Relaxed structures: P-421m BaS3(001) on Fm-3m Rb2TeCl6(100)

1 cell of BaS3(001) on 1 of Rb2TeCl6(100), with [100] along [011]; the film is strained by +4.4% and +4.4% in the plane and −2.6% along its normal. The learned potential PET-MAD placed the film on the substrate, for up to three pairs of terminations. DFT then relaxed up to 6 Å on each side of the interface, with the rest of the substrate held and the rest of the film rigid, and the same atoms of each slab alone.

The interface (10 Ba, 24 Cl, 8 Rb, 30 S and 4 Te atoms), relaxed in r2SCAN+rVV10:
76
Lattice="7.1728 0 0 0 7.1728 0 0 0 56" pbc="T T F"
Cl 3.582 3.591 7.346
Rb 3.583 0.004 7.945
Te 3.588 3.587 9.942
Cl 1.797 1.772 10.042
Cl 5.373 1.769 10.043
Cl 1.802 5.398 10.046
Cl 5.374 5.399 10.043
Rb 0.004 3.582 12.525
Cl 3.589 3.584 12.479
Cl 0 7.171 12.564
Rb 3.587 7.17 12.612
Te 0 0 15.116
Cl 1.796 1.796 15.116
Cl 5.376 1.796 15.116
Cl 1.796 5.376 15.116
Cl 5.376 5.376 15.116
Cl 3.586 3.586 17.647
Cl 0 0 17.656
Rb 3.586 0 17.652
Rb 0 3.586 17.652
Cl 1.79 1.79 20.188
Cl 5.383 1.79 20.188
Te 3.586 3.586 20.188
Cl 1.79 5.383 20.188
Cl 5.383 5.383 20.188
Rb 0.036 3.571 22.709
Cl 3.564 3.592 22.718
Rb 3.659 7.145 22.773
Cl 0.203 7.17 22.944
Cl 5.378 1.694 25.038
Cl 5.538 5.341 25.028
Cl 1.745 1.889 25.221
Cl 1.905 5.474 25.305
Te 0.143 0.007 25.391
Rb 6.386 3.439 27.419
Cl 0.632 0.487 28.289
S 4.55 6.376 28.738
S 2.052 4.045 28.855
S 3.258 5.313 29.977
Ba 3.108 1.52 30.382
Ba 6.969 5.592 30.597
S 6.696 1.918 31.335
S 5.434 3.176 32.384
S 0.822 0.717 32.479
S 4.414 6.763 32.747
S 1.906 4.261 32.78
S 3.147 5.533 33.878
Ba 3.15 1.943 34.629
Ba 6.736 5.529 34.627
S 6.734 1.949 35.468
S 0.805 0.668 36.562
S 5.493 3.227 36.563
S 1.866 4.288 36.743
S 4.433 6.777 36.744
S 3.151 5.53 37.839
Ba 3.15 1.943 38.685
Ba 6.736 5.529 38.683
S 6.734 1.949 39.524
S 0.805 0.668 40.618
S 5.493 3.227 40.62
S 1.866 4.288 40.8
S 4.433 6.777 40.8
S 3.151 5.53 41.895
Ba 3.15 1.943 42.742
Ba 6.736 5.529 42.74
S 6.733 1.952 43.54
S 0.821 0.686 44.639
S 5.467 3.207 44.641
S 1.894 4.272 44.973
S 4.399 6.792 44.965
S 3.147 5.536 46.059
Ba 3.134 1.94 46.862
Ba 6.728 5.523 46.852
S 6.722 1.94 47.423
S 0.765 0.72 48.588
S 5.51 3.16 48.589

The strained slab of P-421m BaS3(001) alone (10 Ba and 30 S atoms), relaxed in r2SCAN+rVV10:
40
Lattice="7.1728 0 0 0 7.1728 0 0 0 33.6" pbc="T T F"
S 1.857 4.403 6.931
S 4.297 6.84 6.942
S 3.077 5.615 8.116
Ba 3.063 2.034 8.62
Ba 6.681 5.642 8.624
S 6.743 1.963 9.444
S 5.463 3.239 10.487
S 0.804 0.729 10.579
S 1.869 4.321 10.88
S 4.375 6.833 10.876
S 3.129 5.572 11.989
Ba 3.126 1.984 12.755
Ba 6.712 5.569 12.753
S 6.71 1.989 13.593
S 0.781 0.709 14.688
S 5.469 3.268 14.689
S 1.842 4.329 14.869
S 4.41 6.817 14.87
S 3.127 5.571 15.964
Ba 3.126 1.984 16.811
Ba 6.712 5.569 16.809
S 6.71 1.989 17.649
S 0.781 0.709 18.744
S 5.469 3.268 18.745
S 1.842 4.329 18.925
S 4.41 6.817 18.926
S 3.127 5.571 20.021
Ba 3.126 1.984 20.867
Ba 6.712 5.569 20.866
S 6.71 1.992 21.666
S 0.798 0.727 22.764
S 5.443 3.247 22.767
S 1.87 4.312 23.099
S 4.376 6.832 23.091
S 3.124 5.576 24.185
Ba 3.11 1.981 24.987
Ba 6.704 5.563 24.978
S 6.698 1.981 25.548
S 0.742 0.76 26.713
S 5.487 3.201 26.715
